Relaxed surfaces of SnBiRh4 (Pmn21)

Miller indices refer to the conventional cell with roughly a = 4.3 Å, b = 5.7 Å, c = 8.2 Å. A slab's termination, or an adsorbate's site, needn't be the most stable one. Unless it was free, the lattice is the bulk crystal's, which may come from another functional.

A (120) slab with O added as an adsorbate (6 Bi, 1 O, 24 Rh and 6 Sn atoms), relaxed in RPBE with the first 18 atoms held:
37
Lattice="8.2255 0 0 0 10.4351 0 0 0 20.138" pbc="T T F"
Bi 3.192 8.688 5.806
Sn 0.897 3.512 6.014
Rh 1.88 0.922 6.212
Bi 7.384 0.285 6.385
Rh 2.271 6.084 6.386
Rh 3.554 3.221 6.469
Rh 0.499 8.28 6.474
Rh 4.665 0.457 6.737
Sn 4.973 5.496 6.688
Rh 6.365 2.909 6.774
Rh 7.71 5.74 6.797
Rh 5.951 8.004 6.772
Rh 2.251 9.521 8.373
Rh 0.53 1.617 8.528
Rh 1.896 4.399 8.486
Bi 3.264 1.754 8.655
Rh 3.557 6.817 8.748
Sn 0.855 7.01 8.743
Sn 4.958 9.208 8.94
Rh 7.665 9.376 8.93
Bi 7.388 4.037 8.965
Rh 4.658 4.166 9.084
Rh 5.988 1.392 9.163
Rh 6.344 6.715 9.291
Rh 2.212 2.789 10.877
Rh 0.497 5.36 10.904
Rh 1.661 8.384 10.922
Sn 0.688 0.415 10.95
Rh 3.496 10.412 11.016
Rh 7.554 2.681 11.212
Bi 3.211 5.386 11.221
Rh 4.582 7.834 11.216
Rh 6.309 10.154 11.28
Rh 5.929 4.945 11.428
Sn 4.941 2.283 11.623
Bi 7.261 7.548 11.862
O 3.177 8.834 12.226

A (120) slab with O added as an adsorbate (6 Bi, 1 O, 24 Rh and 6 Sn atoms), relaxed in RPBE with the first 18 atoms held:
37
Lattice="8.2255 0 0 0 10.4351 0 0 0 20.138" pbc="T T F"
Bi 3.192 8.688 5.806
Sn 0.897 3.512 6.014
Rh 1.88 0.922 6.212
Bi 7.384 0.285 6.385
Rh 2.271 6.084 6.386
Rh 3.554 3.221 6.469
Rh 0.499 8.28 6.474
Rh 4.665 0.457 6.737
Sn 4.973 5.496 6.688
Rh 6.365 2.909 6.774
Rh 7.71 5.74 6.797
Rh 5.951 8.004 6.772
Rh 2.251 9.521 8.373
Rh 0.53 1.617 8.528
Rh 1.896 4.399 8.486
Bi 3.264 1.754 8.655
Rh 3.557 6.817 8.748
Sn 0.855 7.01 8.743
Sn 4.974 9.205 8.892
Rh 7.676 9.399 8.935
Bi 7.388 4.017 8.982
Rh 4.639 4.175 9.139
Rh 6.038 1.395 9.15
Rh 6.377 6.678 9.274
Rh 3.571 0.022 10.836
Rh 2.317 2.85 10.868
Rh 1.829 8.21 10.859
Sn 0.854 0.325 10.97
Rh 0.646 5.233 11.014
Rh 4.642 7.971 11.176
Rh 7.678 2.629 11.29
Bi 3.367 5.521 11.267
Rh 6.354 10.213 11.274
Rh 6.09 4.822 11.494
Sn 4.96 2.257 11.59
Bi 7.371 7.661 11.769
O 7.798 4.316 12.487

A (120) slab with CO added as an adsorbate (6 Bi, 1 C, 1 O, 24 Rh and 6 Sn atoms), relaxed in RPBE with the first 18 atoms held:
38
Lattice="8.2255 0 0 0 10.4351 0 0 0 20.138" pbc="T T F"
Bi 3.192 8.688 5.806
Sn 0.897 3.512 6.014
Rh 1.88 0.922 6.212
Bi 7.384 0.285 6.385
Rh 2.271 6.084 6.386
Rh 3.554 3.221 6.469
Rh 0.499 8.28 6.474
Rh 4.665 0.457 6.737
Sn 4.973 5.496 6.688
Rh 6.365 2.909 6.774
Rh 7.71 5.74 6.797
Rh 5.951 8.004 6.772
Rh 2.251 9.521 8.373
Rh 0.53 1.617 8.528
Rh 1.896 4.399 8.486
Bi 3.264 1.754 8.655
Rh 3.557 6.817 8.748
Sn 0.855 7.01 8.743
Sn 4.972 9.208 8.886
Rh 7.674 9.418 8.893
Bi 7.416 4.027 9.032
Rh 6.027 1.381 9.149
Rh 4.669 4.143 9.125
Rh 6.384 6.699 9.242
Rh 3.616 0.01 10.838
Rh 2.333 2.813 10.892
Rh 1.833 8.13 10.878
Sn 0.896 0.27 10.953
Rh 0.61 5.13 11.227
Bi 3.33 5.52 11.234
Rh 4.674 7.94 11.158
Rh 7.703 2.583 11.304
Rh 6.418 10.166 11.261
Rh 6.022 4.894 11.439
Sn 5.014 2.265 11.597
Bi 7.365 7.545 11.785
C 0.207 3.816 12.718
O 0.364 3.829 13.894

A (120) slab with CO added as an adsorbate (6 Bi, 1 C, 1 O, 24 Rh and 6 Sn atoms), relaxed in RPBE with the first 18 atoms held:
38
Lattice="8.2255 0 0 0 10.4351 0 0 0 20.138" pbc="T T F"
Bi 3.192 8.688 5.806
Sn 0.897 3.512 6.014
Rh 1.88 0.922 6.212
Bi 7.384 0.285 6.385
Rh 2.271 6.084 6.386
Rh 3.554 3.221 6.469
Rh 0.499 8.28 6.474
Rh 4.665 0.457 6.737
Sn 4.973 5.496 6.688
Rh 6.365 2.909 6.774
Rh 7.71 5.74 6.797
Rh 5.951 8.004 6.772
Rh 2.251 9.521 8.373
Rh 0.53 1.617 8.528
Rh 1.896 4.399 8.486
Bi 3.264 1.754 8.655
Rh 3.557 6.817 8.748
Sn 0.855 7.01 8.743
Sn 4.967 9.196 8.895
Rh 7.669 9.398 8.898
Bi 7.364 4.037 8.997
Rh 6.007 1.387 9.118
Rh 4.638 4.181 9.201
Rh 6.378 6.672 9.306
Rh 3.563 0.021 10.843
Rh 2.23 2.883 10.844
Sn 0.849 0.283 10.946
Rh 0.545 5.361 10.887
Rh 1.848 8.199 10.86
Rh 7.631 2.522 11.153
Rh 4.626 7.946 11.176
Rh 6.343 10.183 11.237
Bi 3.245 5.525 11.283
Sn 4.946 2.283 11.557
Rh 5.969 4.869 11.691
Bi 7.352 7.628 11.81
C 6.376 4.744 13.492
O 6.596 4.637 14.632

A (120) slab (6 Bi, 24 Rh and 6 Sn atoms), relaxed in RPBE with the first 18 atoms held:
36
Lattice="8.2255 0 0 0 10.4351 0 0 0 20.138" pbc="T T F"
Bi 3.192 8.688 5.806
Sn 0.897 3.512 6.014
Rh 1.88 0.922 6.212
Bi 7.384 0.285 6.385
Rh 2.271 6.084 6.386
Rh 3.554 3.221 6.469
Rh 0.499 8.28 6.474
Rh 4.665 0.457 6.737
Sn 4.973 5.496 6.688
Rh 6.365 2.909 6.774
Rh 7.71 5.74 6.797
Rh 5.951 8.004 6.772
Rh 2.251 9.521 8.373
Rh 0.53 1.617 8.528
Rh 1.896 4.399 8.486
Bi 3.264 1.754 8.655
Rh 3.557 6.817 8.748
Sn 0.855 7.01 8.743
Sn 4.97 9.208 8.897
Rh 7.672 9.404 8.891
Bi 7.375 4.028 8.982
Rh 4.641 4.163 9.113
Rh 6.01 1.381 9.152
Rh 6.366 6.7 9.263
Rh 3.599 0.046 10.842
Rh 2.258 2.876 10.863
Rh 0.554 5.319 10.901
Rh 1.842 8.206 10.865
Sn 0.864 0.281 10.95
Rh 7.671 2.558 11.163
Rh 4.617 7.935 11.165
Bi 3.277 5.496 11.254
Rh 6.386 10.134 11.255
Rh 5.998 4.86 11.425
Sn 5.014 2.272 11.622
Bi 7.31 7.529 11.834
